Relaxed structures from a DFT study of the Al vacancy on Al-terminated P21/m AuAl(001)

They can include metastable forms and reference structures, such as a clean host or a free molecule. Learned potentials proposed many of the starting structures, and made any amorphous part.

A slab (Al83Au72), relaxed in r2SCAN with the first 60 atoms held:
155
Lattice="10.2602 -12.6613 0 10.2602 12.6613 0 0 0 25" pbc="T T F"
Al 7.695 -9.483 6.5
Al 11.115 -9.483 6.5
Al 4.275 -3.153 6.5
Al 7.695 -3.153 6.5
Al 11.115 -3.153 6.5
Al 14.535 -3.153 6.5
Al 17.955 -3.153 6.5
Al 4.275 3.178 6.5
Al 7.695 3.178 6.5
Al 11.115 3.178 6.5
Al 14.535 3.178 6.5
Al 11.115 9.508 6.5
Al 5.985 -6.123 7.404
Al 9.405 -6.123 7.404
Al 12.825 -6.123 7.404
Al 2.565 0.207 7.404
Al 5.985 0.207 7.404
Al 9.405 0.207 7.404
Al 12.825 0.207 7.404
Al 16.245 0.207 7.404
Al 19.665 0.207 7.404
Al 5.985 6.538 7.404
Al 9.405 6.538 7.404
Al 12.825 6.538 7.404
Au 9.405 -8.54 8.419
Au 12.825 -8.54 8.419
Au 2.565 -2.21 8.419
Au 5.985 -2.21 8.419
Au 9.405 -2.21 8.419
Au 12.825 -2.21 8.419
Au 16.245 -2.21 8.419
Au 5.985 4.121 8.419
Au 9.405 4.121 8.419
Au 12.825 4.121 8.419
Au 16.245 4.121 8.419
Au 9.405 10.452 8.419
Au 11.115 -10.944 8.666
Au 4.275 -4.614 8.666
Au 7.695 -4.614 8.666
Au 11.115 -4.614 8.666
Au 14.535 -4.614 8.666
Au 4.275 1.717 8.666
Au 7.695 1.717 8.666
Au 11.115 1.717 8.666
Au 14.535 1.717 8.666
Au 17.955 1.717 8.666
Au 7.695 8.048 8.666
Au 11.115 8.048 8.666
Al 7.695 -7.03 9.682
Al 11.115 -7.03 9.682
Al 14.535 -7.03 9.682
Al 0.855 -0.7 9.682
Al 4.275 -0.7 9.682
Al 7.695 -0.7 9.682
Al 11.115 -0.7 9.682
Al 14.535 -0.7 9.682
Al 17.955 -0.7 9.682
Al 7.695 5.631 9.682
Al 11.115 5.631 9.682
Al 14.535 5.631 9.682
Al 9.392 -9.94 10.606
Al 9.414 -3.774 10.597
Al 16.243 -3.812 10.585
Al 5.97 -3.663 10.572
Al 12.872 -3.707 10.588
Al 9.432 2.535 10.609
Al 16.257 2.543 10.615
Al 2.555 2.57 10.613
Al 5.983 2.646 10.579
Al 12.813 2.748 10.62
Al 12.785 8.832 10.594
Al 9.373 8.983 10.592
Au 2.558 -1.43 11.571
Au 9.432 -1.41 11.63
Au 16.235 -1.403 11.562
Au 9.441 4.906 11.646
Au 11.032 -11.635 11.703
Au 12.826 -7.748 11.692
Au 4.339 -5.331 11.684
Au 7.616 -5.3 11.679
Au 11.19 -5.314 11.689
Au 4.33 1.029 11.703
Au 7.639 0.986 11.698
Au 11.213 1.028 11.732
Au 14.449 1.038 11.695
Au 18.04 1.022 11.725
Au 16.253 4.901 11.652
Au 5.966 4.964 11.729
Au 7.724 7.325 11.721
Au 10.985 7.331 11.733
Au 14.524 -5.343 11.754
Au 5.953 -1.371 11.777
Au 12.828 -1.382 11.754
Au 9.406 11.29 11.793
Au 9.385 -7.639 11.903
Au 12.802 5.015 11.965
Al 14.557 -2.976 12.845
Al 7.72 3.339 12.797
Al 7.7 -9.301 12.928
Al 11.088 -9.307 12.895
Al 4.258 -2.99 12.87
Al 11.153 -2.958 12.909
Al 7.67 -2.939 12.879
Al 17.91 -2.913 12.852
Al 14.546 3.359 12.926
Al 11.113 9.697 12.871
Al 11.129 3.349 12.969
Al 4.273 3.384 12.956
Al 2.583 0.252 13.547
Al 9.413 -5.39 13.631
Al 9.398 0.24 13.61
Al 16.226 0.221 13.565
Al 12.828 7.243 13.643
Al 5.991 -6.093 13.708
Al 12.809 -6.061 13.747
Al 9.163 6.428 13.843
Al 5.874 0.385 13.858
Al 12.941 0.395 13.868
Al 19.704 0.408 13.9
Al 6.249 6.541 13.903
Au 14.632 -4.693 14.841
Au 2.559 -2.389 14.769
Au 9.37 -2.32 14.81
Au 16.166 -2.274 14.813
Au 6.166 4.061 14.769
Au 9.35 4.056 14.761
Au 16.269 4.204 14.842
Au 12.7 -8.472 14.855
Au 5.874 -2.096 14.911
Au 13.002 -2.149 14.9
Au 7.77 1.701 14.888
Au 10.797 8.041 14.93
Au 7.828 8.298 14.888
Au 9.507 10.61 14.93
Au 11.324 -10.952 14.978
Au 9.432 -8.822 14.962
Au 7.484 -4.508 15.025
Au 11.004 1.616 14.973
Au 14.795 1.742 15.02
Au 17.78 1.702 14.952
Au 4.081 1.784 15.003
Au 12.867 3.77 15.021
Au 4.481 -4.572 15.058
Au 11.337 -4.485 15.062
Al 11.269 5.592 15.47
Al 7.913 -6.95 15.618
Al 14.617 -7.118 15.668
Al 10.868 -6.903 15.679
Al 14.34 5.667 15.652
Al 11.099 -0.781 15.761
Al 7.735 -0.665 15.77
Al 17.84 -0.688 15.797
Al 1.104 -0.634 15.88
Al 4.047 -0.618 15.873
Al 14.709 -0.579 15.953

A slab (Al83Au72), relaxed in r2SCAN with the first 60 atoms held:
155
Lattice="10.2602 -12.6613 0 10.2602 12.6613 0 0 0 25" pbc="T T F"
Al 7.695 -9.483 6.5
Al 11.115 -9.483 6.5
Al 4.275 -3.153 6.5
Al 7.695 -3.153 6.5
Al 11.115 -3.153 6.5
Al 14.535 -3.153 6.5
Al 17.955 -3.153 6.5
Al 4.275 3.178 6.5
Al 7.695 3.178 6.5
Al 11.115 3.178 6.5
Al 14.535 3.178 6.5
Al 11.115 9.508 6.5
Al 5.985 -6.123 7.404
Al 9.405 -6.123 7.404
Al 12.825 -6.123 7.404
Al 2.565 0.207 7.404
Al 5.985 0.207 7.404
Al 9.405 0.207 7.404
Al 12.825 0.207 7.404
Al 16.245 0.207 7.404
Al 19.665 0.207 7.404
Al 5.985 6.538 7.404
Al 9.405 6.538 7.404
Al 12.825 6.538 7.404
Au 9.405 -8.54 8.419
Au 12.825 -8.54 8.419
Au 2.565 -2.21 8.419
Au 5.985 -2.21 8.419
Au 9.405 -2.21 8.419
Au 12.825 -2.21 8.419
Au 16.245 -2.21 8.419
Au 5.985 4.121 8.419
Au 9.405 4.121 8.419
Au 12.825 4.121 8.419
Au 16.245 4.121 8.419
Au 9.405 10.452 8.419
Au 11.115 -10.944 8.666
Au 4.275 -4.614 8.666
Au 7.695 -4.614 8.666
Au 11.115 -4.614 8.666
Au 14.535 -4.614 8.666
Au 4.275 1.717 8.666
Au 7.695 1.717 8.666
Au 11.115 1.717 8.666
Au 14.535 1.717 8.666
Au 17.955 1.717 8.666
Au 7.695 8.048 8.666
Au 11.115 8.048 8.666
Al 7.695 -7.03 9.682
Al 11.115 -7.03 9.682
Al 14.535 -7.03 9.682
Al 0.855 -0.7 9.682
Al 4.275 -0.7 9.682
Al 7.695 -0.7 9.682
Al 11.115 -0.7 9.682
Al 14.535 -0.7 9.682
Al 17.955 -0.7 9.682
Al 7.695 5.631 9.682
Al 11.115 5.631 9.682
Al 14.535 5.631 9.682
Al 9.376 -10.081 10.584
Al 12.847 -3.795 10.587
Al 5.97 -3.691 10.603
Al 9.42 -3.692 10.603
Al 16.232 -3.736 10.6
Al 2.567 2.646 10.604
Al 5.99 2.6 10.589
Al 9.4 2.6 10.589
Al 12.823 2.646 10.604
Al 16.275 2.581 10.584
Al 9.418 8.925 10.6
Al 12.803 8.867 10.587
Au 2.573 -1.408 11.613
Au 12.817 -1.409 11.613
Au 9.386 -7.724 11.667
Au 7.695 -5.281 11.675
Au 11.102 -5.33 11.719
Au 16.221 -1.382 11.716
Au 0.857 1.022 11.684
Au 4.271 1.033 11.696
Au 7.695 0.992 11.723
Au 11.119 1.033 11.696
Au 14.533 1.022 11.684
Au 17.955 0.983 11.746
Au 16.264 4.937 11.667
Au 5.952 4.951 11.69
Au 9.438 4.951 11.69
Au 7.695 7.341 11.698
Au 14.548 7.332 11.719
Au 9.429 11.28 11.715
Au 12.828 -7.706 11.772
Au 14.563 -5.339 11.765
Au 5.982 -1.37 11.757
Au 9.408 -1.37 11.757
Au 12.823 4.955 11.772
Au 11.087 7.322 11.765
Al 17.955 -2.897 12.848
Al 7.695 3.358 12.774
Al 7.695 -9.312 12.871
Al 11.071 -9.297 12.881
Al 4.254 -2.975 12.87
Al 11.136 -2.975 12.87
Al 14.501 -2.97 12.853
Al 7.696 -2.927 12.948
Al 14.58 3.364 12.882
Al 11.15 9.692 12.853
Al 4.271 3.382 12.953
Al 11.119 3.382 12.953
Al 2.556 0.314 13.636
Al 12.834 0.314 13.636
Al 6.077 -5.987 13.687
Al 9.314 -5.987 13.687
Al 12.765 -5.933 13.797
Al 16.135 0.337 13.767
Al 19.774 0.337 13.767
Al 5.843 0.388 13.788
Al 9.549 0.387 13.788
Al 12.885 6.73 13.797
Al 6.24 6.535 13.856
Al 9.15 6.536 13.856
Au 9.342 -8.539 14.844
Au 14.694 -4.651 14.846
Au 2.55 -2.275 14.809
Au 12.84 -2.275 14.808
Au 6.133 4.092 14.754
Au 9.257 4.093 14.754
Au 16.309 4.123 14.844
Au 10.956 8.011 14.847
Au 12.699 -8.461 14.869
Au 5.872 -2.117 14.883
Au 9.521 -2.117 14.884
Au 16.068 -2.125 14.883
Au 7.696 1.726 14.857
Au 17.955 1.695 14.892
Au 12.951 4.202 14.868
Au 7.694 8.364 14.891
Au 9.58 10.536 14.882
Au 11.187 -10.869 14.983
Au 4.402 -4.556 14.966
Au 10.989 -4.557 14.965
Au 7.696 -4.483 15.012
Au 4.115 1.809 15.028
Au 11.275 1.81 15.028
Au 14.462 1.794 14.984
Al 14.594 -7.076 15.647
Al 11.056 5.587 15.647
Al 17.954 -0.723 15.704
Al 7.696 -0.647 15.707
Al 14.687 5.748 15.85
Al 7.696 -6.896 15.877
Al 10.963 -6.914 15.851
Al 1.038 -0.558 15.906
Al 4.104 -0.588 15.89
Al 11.289 -0.587 15.892
Al 14.35 -0.557 15.908

A slab (Al83Au72), relaxed in r2SCAN with the first 60 atoms held:
155
Lattice="10.2602 -12.6613 0 10.2602 12.6613 0 0 0 25" pbc="T T F"
Al 7.695 -9.483 6.5
Al 11.115 -9.483 6.5
Al 4.275 -3.153 6.5
Al 7.695 -3.153 6.5
Al 11.115 -3.153 6.5
Al 14.535 -3.153 6.5
Al 17.955 -3.153 6.5
Al 4.275 3.178 6.5
Al 7.695 3.178 6.5
Al 11.115 3.178 6.5
Al 14.535 3.178 6.5
Al 11.115 9.508 6.5
Al 5.985 -6.123 7.404
Al 9.405 -6.123 7.404
Al 12.825 -6.123 7.404
Al 2.565 0.207 7.404
Al 5.985 0.207 7.404
Al 9.405 0.207 7.404
Al 12.825 0.207 7.404
Al 16.245 0.207 7.404
Al 19.665 0.207 7.404
Al 5.985 6.538 7.404
Al 9.405 6.538 7.404
Al 12.825 6.538 7.404
Au 9.405 -8.54 8.419
Au 12.825 -8.54 8.419
Au 2.565 -2.21 8.419
Au 5.985 -2.21 8.419
Au 9.405 -2.21 8.419
Au 12.825 -2.21 8.419
Au 16.245 -2.21 8.419
Au 5.985 4.121 8.419
Au 9.405 4.121 8.419
Au 12.825 4.121 8.419
Au 16.245 4.121 8.419
Au 9.405 10.452 8.419
Au 11.115 -10.944 8.666
Au 4.275 -4.614 8.666
Au 7.695 -4.614 8.666
Au 11.115 -4.614 8.666
Au 14.535 -4.614 8.666
Au 4.275 1.717 8.666
Au 7.695 1.717 8.666
Au 11.115 1.717 8.666
Au 14.535 1.717 8.666
Au 17.955 1.717 8.666
Au 7.695 8.048 8.666
Au 11.115 8.048 8.666
Al 7.695 -7.03 9.682
Al 11.115 -7.03 9.682
Al 14.535 -7.03 9.682
Al 0.855 -0.7 9.682
Al 4.275 -0.7 9.682
Al 7.695 -0.7 9.682
Al 11.115 -0.7 9.682
Al 14.535 -0.7 9.682
Al 17.955 -0.7 9.682
Al 7.695 5.631 9.682
Al 11.115 5.631 9.682
Al 14.535 5.631 9.682
Al 9.384 -10.046 10.585
Al 9.374 -3.781 10.605
Al 16.242 -3.829 10.597
Al 6.004 -3.665 10.605
Al 12.826 -3.717 10.589
Al 2.547 2.591 10.584
Al 5.992 2.632 10.593
Al 9.441 2.596 10.591
Al 12.821 2.552 10.568
Al 16.252 2.652 10.612
Al 12.845 8.908 10.61
Al 9.39 8.997 10.593
Au 16.259 -1.432 11.594
Au 12.829 4.928 11.597
Au 9.349 -7.691 11.697
Au 12.827 -7.718 11.684
Au 4.334 -5.31 11.718
Au 11.13 -5.324 11.699
Au 14.465 -5.344 11.743
Au 2.585 -1.404 11.666
Au 9.368 -1.405 11.655
Au 12.867 -1.388 11.735
Au 0.826 0.99 11.709
Au 4.275 1.035 11.699
Au 7.706 1.03 11.695
Au 11.133 0.974 11.73
Au 14.553 1.006 11.7
Au 17.95 1.036 11.715
Au 5.996 4.949 11.73
Au 9.452 4.935 11.729
Au 7.768 7.321 11.721
Au 11.068 7.373 11.683
Au 7.641 -5.316 11.751
Au 5.972 -1.332 11.831
Au 16.249 4.955 11.807
Au 9.382 11.296 11.789
Al 11.075 -9.312 12.776
Al 11.107 -2.899 12.834
Al 4.31 -2.975 12.915
Al 7.654 -2.971 12.875
Al 14.583 -2.989 12.862
Al 17.933 -2.994 12.877
Al 11.164 3.33 12.859
Al 4.235 3.389 12.914
Al 7.779 3.38 12.901
Al 14.495 3.351 12.867
Al 11.115 9.734 12.924
Al 7.679 -9.275 12.977
Al 16.253 0.256 13.64
Al 12.772 6.633 13.59
Al 2.607 0.271 13.678
Al 9.367 0.263 13.688
Al 5.989 1.12 13.738
Al 6.017 6.725 13.674
Al 12.633 -6.027 13.843
Al 12.928 0.324 13.786
Al 19.526 0.424 13.822
Al 9.578 6.672 13.807
Al 9.772 -6.262 13.892
Al 5.896 -5.9 13.889
Au 12.616 -8.463 14.731
Au 9.553 -8.669 14.812
Au 7.978 -4.742 14.809
Au 16.256 -2.279 14.816
Au 2.656 -2.11 14.835
Au 9.223 -2.12 14.849
Au 6.031 3.975 14.8
Au 12.796 4.046 14.799
Au 11.174 -10.958 14.883
Au 14.471 -4.652 14.892
Au 11.059 -4.294 14.888
Au 13.01 -2.17 14.894
Au 11.092 1.669 14.903
Au 9.629 4.222 14.912
Au 16.05 4.222 14.899
Au 7.768 8.027 14.939
Au 9.265 10.502 14.901
Au 4.046 -4.574 15.013
Au 6.058 -2.549 14.95
Au 14.636 1.754 14.977
Au 11.228 8.204 15.012
Au 3.971 1.85 15.121
Au 17.752 1.807 15.053
Au 8.024 1.871 15.102
Al 7.758 -7.147 15.626
Al 14.536 -7.104 15.612
Al 4.559 -0.609 15.584
Al 7.411 -0.536 15.649
Al 11.131 -0.754 15.715
Al 0.82 -0.674 15.728
Al 7.717 5.607 15.723
Al 14.72 -0.588 15.915
Al 17.796 -0.59 15.92
Al 14.286 5.75 15.911
Al 11.342 5.825 15.932

A slab (Al83Au72), relaxed in r2SCAN with the first 60 atoms held:
155
Lattice="10.2602 -12.6613 0 10.2602 12.6613 0 0 0 25" pbc="T T F"
Al 7.695 -9.483 6.5
Al 11.115 -9.483 6.5
Al 4.275 -3.153 6.5
Al 7.695 -3.153 6.5
Al 11.115 -3.153 6.5
Al 14.535 -3.153 6.5
Al 17.955 -3.153 6.5
Al 4.275 3.178 6.5
Al 7.695 3.178 6.5
Al 11.115 3.178 6.5
Al 14.535 3.178 6.5
Al 11.115 9.508 6.5
Al 5.985 -6.123 7.404
Al 9.405 -6.123 7.404
Al 12.825 -6.123 7.404
Al 2.565 0.207 7.404
Al 5.985 0.207 7.404
Al 9.405 0.207 7.404
Al 12.825 0.207 7.404
Al 16.245 0.207 7.404
Al 19.665 0.207 7.404
Al 5.985 6.538 7.404
Al 9.405 6.538 7.404
Al 12.825 6.538 7.404
Au 9.405 -8.54 8.419
Au 12.825 -8.54 8.419
Au 2.565 -2.21 8.419
Au 5.985 -2.21 8.419
Au 9.405 -2.21 8.419
Au 12.825 -2.21 8.419
Au 16.245 -2.21 8.419
Au 5.985 4.121 8.419
Au 9.405 4.121 8.419
Au 12.825 4.121 8.419
Au 16.245 4.121 8.419
Au 9.405 10.452 8.419
Au 11.115 -10.944 8.666
Au 4.275 -4.614 8.666
Au 7.695 -4.614 8.666
Au 11.115 -4.614 8.666
Au 14.535 -4.614 8.666
Au 4.275 1.717 8.666
Au 7.695 1.717 8.666
Au 11.115 1.717 8.666
Au 14.535 1.717 8.666
Au 17.955 1.717 8.666
Au 7.695 8.048 8.666
Au 11.115 8.048 8.666
Al 7.695 -7.03 9.682
Al 11.115 -7.03 9.682
Al 14.535 -7.03 9.682
Al 0.855 -0.7 9.682
Al 4.275 -0.7 9.682
Al 7.695 -0.7 9.682
Al 11.115 -0.7 9.682
Al 14.535 -0.7 9.682
Al 17.955 -0.7 9.682
Al 7.695 5.631 9.682
Al 11.115 5.631 9.682
Al 14.535 5.631 9.682
Al 9.399 -10.033 10.585
Al 9.389 -3.819 10.59
Al 16.284 -3.76 10.6
Al 6.019 -3.734 10.593
Al 12.82 -3.727 10.594
Al 12.815 2.543 10.569
Al 2.585 2.606 10.584
Al 5.995 2.603 10.583
Al 16.229 2.616 10.598
Al 9.403 2.657 10.608
Al 12.81 8.908 10.608
Al 9.369 8.961 10.599
Au 9.404 -1.426 11.619
Au 12.811 4.922 11.586
Au 9.402 -7.707 11.685
Au 4.304 -5.298 11.702
Au 11.148 -5.346 11.72
Au 14.549 -5.319 11.692
Au 2.55 -1.407 11.67
Au 5.985 -1.397 11.713
Au 12.776 -1.379 11.727
Au 16.308 -1.396 11.669
Au 0.845 1.026 11.688
Au 4.292 0.985 11.72
Au 7.708 1.025 11.691
Au 11.082 1.01 11.718
Au 14.529 0.979 11.715
Au 17.97 1.041 11.726
Au 6.044 4.955 11.703
Au 11.06 7.349 11.713
Au 12.857 -7.715 11.817
Au 7.665 -5.357 11.765
Au 9.39 4.959 11.797
Au 16.196 4.958 11.778
Au 7.717 7.341 11.773
Au 9.4 11.309 11.765
Al 7.703 -2.988 12.846
Al 14.555 -2.875 12.814
Al 4.318 3.347 12.786
Al 14.472 3.331 12.841
Al 7.613 -9.26 12.894
Al 11.171 -9.276 12.871
Al 11.07 -2.983 12.855
Al 18.014 -2.973 12.893
Al 4.266 -2.931 12.934
Al 11.135 3.368 12.877
Al 11.062 9.691 12.889
Al 7.704 3.368 12.963
Al 12.848 6.609 13.589
Al 2.447 0.275 13.681
Al 6.164 0.309 13.745
Al 9.339 0.28 13.676
Al 16.308 0.289 13.688
Al 9.471 -11.456 13.807
Al 12.964 -5.845 13.806
Al 12.765 0.365 13.766
Al 9.67 -6.254 13.851
Al 5.812 -5.894 13.87
Al 5.629 6.42 13.884
Al 9.45 6.733 13.877
Au 9.37 -8.771 14.738
Au 7.866 -4.733 14.801
Au 9.334 -2.213 14.826
Au 2.377 -2.086 14.846
Au 12.729 -2.115 14.847
Au 4.273 1.606 14.813
Au 12.852 4.05 14.799
Au 7.419 7.937 14.847
Au 11.114 -4.471 14.906
Au 14.67 -4.245 14.877
Au 6.163 -2.276 14.897
Au 16.498 -2.065 14.882
Au 14.582 1.698 14.911
Au 5.785 4.033 14.87
Au 9.522 4.202 14.909
Au 15.936 4.273 14.916
Au 9.368 10.144 14.947
Au 4.072 -4.428 15.028
Au 11.009 1.757 14.951
Au 11.299 8.066 14.989
Au 11.607 -10.581 15.145
Au 7.795 1.809 15.06
Au 17.587 1.926 15.122
Au 11.662 -7.306 15.366
Al 7.68 -7.135 15.637
Al 0.553 -0.477 15.592
Al 18.302 -0.46 15.637
Al 3.323 3.867 15.585
Al 4.333 -0.779 15.67
Al 14.576 -0.711 15.733
Al 7.594 5.546 15.687
Al 10.973 -0.598 15.85
Al 11.307 5.721 15.889
Al 7.768 -0.582 15.961
Al 14.237 5.87 15.967

A slab (Al83Au72), relaxed in r2SCAN with the first 60 atoms held:
155
Lattice="10.2602 -12.6613 0 10.2602 12.6613 0 0 0 25" pbc="T T F"
Al 7.695 -9.483 6.5
Al 11.115 -9.483 6.5
Al 4.275 -3.153 6.5
Al 7.695 -3.153 6.5
Al 11.115 -3.153 6.5
Al 14.535 -3.153 6.5
Al 17.955 -3.153 6.5
Al 4.275 3.178 6.5
Al 7.695 3.178 6.5
Al 11.115 3.178 6.5
Al 14.535 3.178 6.5
Al 11.115 9.508 6.5
Al 5.985 -6.123 7.404
Al 9.405 -6.123 7.404
Al 12.825 -6.123 7.404
Al 2.565 0.207 7.404
Al 5.985 0.207 7.404
Al 9.405 0.207 7.404
Al 12.825 0.207 7.404
Al 16.245 0.207 7.404
Al 19.665 0.207 7.404
Al 5.985 6.538 7.404
Al 9.405 6.538 7.404
Al 12.825 6.538 7.404
Au 9.405 -8.54 8.419
Au 12.825 -8.54 8.419
Au 2.565 -2.21 8.419
Au 5.985 -2.21 8.419
Au 9.405 -2.21 8.419
Au 12.825 -2.21 8.419
Au 16.245 -2.21 8.419
Au 5.985 4.121 8.419
Au 9.405 4.121 8.419
Au 12.825 4.121 8.419
Au 16.245 4.121 8.419
Au 9.405 10.452 8.419
Au 11.115 -10.944 8.666
Au 4.275 -4.614 8.666
Au 7.695 -4.614 8.666
Au 11.115 -4.614 8.666
Au 14.535 -4.614 8.666
Au 4.275 1.717 8.666
Au 7.695 1.717 8.666
Au 11.115 1.717 8.666
Au 14.535 1.717 8.666
Au 17.955 1.717 8.666
Au 7.695 8.048 8.666
Au 11.115 8.048 8.666
Al 7.695 -7.03 9.682
Al 11.115 -7.03 9.682
Al 14.535 -7.03 9.682
Al 0.855 -0.7 9.682
Al 4.275 -0.7 9.682
Al 7.695 -0.7 9.682
Al 11.115 -0.7 9.682
Al 14.535 -0.7 9.682
Al 17.955 -0.7 9.682
Al 7.695 5.631 9.682
Al 11.115 5.631 9.682
Al 14.535 5.631 9.682
Al 9.35 -10.114 10.616
Al 6.024 -3.827 10.578
Al 9.409 -3.778 10.597
Al 12.825 -3.837 10.585
Al 16.241 -3.778 10.597
Al 2.565 2.534 10.59
Al 6.04 2.547 10.616
Al 12.825 2.495 10.589
Al 9.383 2.64 10.57
Al 16.267 2.642 10.571
Al 9.365 8.836 10.578
Al 12.825 8.919 10.611
Au 5.999 -1.464 11.541
Au 9.391 11.198 11.541
Au 12.826 -1.394 11.649
Au 12.825 4.898 11.558
Au 12.825 -7.79 11.724
Au 7.721 -5.346 11.748
Au 2.565 -1.385 11.735
Au 9.442 -1.431 11.718
Au 16.208 -1.431 11.718
Au 0.827 0.964 11.726
Au 4.303 0.964 11.726
Au 11.032 1 11.682
Au 14.619 1.001 11.683
Au 9.378 4.976 11.747
Au 16.271 4.977 11.748
Au 7.669 7.315 11.748
Au 11.091 7.331 11.741
Au 14.558 7.331 11.742
Au 9.419 -7.743 11.75
Au 11.086 -5.384 11.774
Au 14.565 -5.385 11.774
Au 7.838 0.994 11.847
Au 17.811 0.994 11.847
Au 5.972 4.918 11.751
Al 11.102 -9.341 12.817
Al 11.143 -3.025 12.774
Al 14.508 -3.025 12.774
Al 4.288 3.32 12.816
Al 11.118 3.38 12.798
Al 14.531 3.381 12.8
Al 7.734 -9.277 12.859
Al 4.271 -2.963 12.872
Al 7.741 -2.935 12.877
Al 17.909 -2.935 12.877
Al 7.656 3.383 12.86
Al 11.118 9.698 12.873
Al 6.24 -0.08 13.631
Al 19.41 -0.078 13.631
Al 12.825 0.561 13.567
Al 12.822 6.502 13.597
Al 2.565 0.295 13.821
Al 6.008 -5.877 13.873
Al 9.384 6.785 13.872
Al 10.503 -5.686 14.311
Al 15.15 -5.686 14.311
Al 8.739 1.228 14.397
Al 16.911 1.232 14.398
Au 8.098 -4.728 14.727
Au 12.826 -1.794 14.652
Au 7.293 7.934 14.727
Au 10.847 -11.119 14.819
Au 5.976 -2.627 14.844
Au 4.545 1.542 14.818
Au 12.821 4.088 14.786
Au 9.411 4.273 14.755
Au 16.242 4.271 14.754
Au 9.413 10.037 14.845
Au 12.827 -6.656 14.938
Au 2.565 -2.163 14.894
Au 11.112 1.87 14.903
Au 14.536 1.872 14.904
Au 4.06 -4.628 14.965
Au 11.329 8.036 14.969
Au 10.513 -8.162 15.091
Au 8.297 -1.185 15.096
Au 17.353 -1.181 15.096
Au 4.88 4.498 15.091
Al 12.826 -9.391 15.179
Au 10.347 -3.192 15.17
Au 15.305 -3.191 15.169
Al 8.173 -7.194 15.28
Al 12.827 -4.236 15.252
Al 10.725 -0.575 15.34
Al 14.925 -0.573 15.34
Al 7.219 5.468 15.28
Au 8.333 -9.848 15.4
Au 7.06 2.812 15.4
Al 11.202 5.69 15.833
Al 14.447 5.685 15.826
Al 0.713 -0.84 15.881
Al 4.418 -0.841 15.882
Al 6.652 0.464 16.323
Al 18.999 0.465 16.323
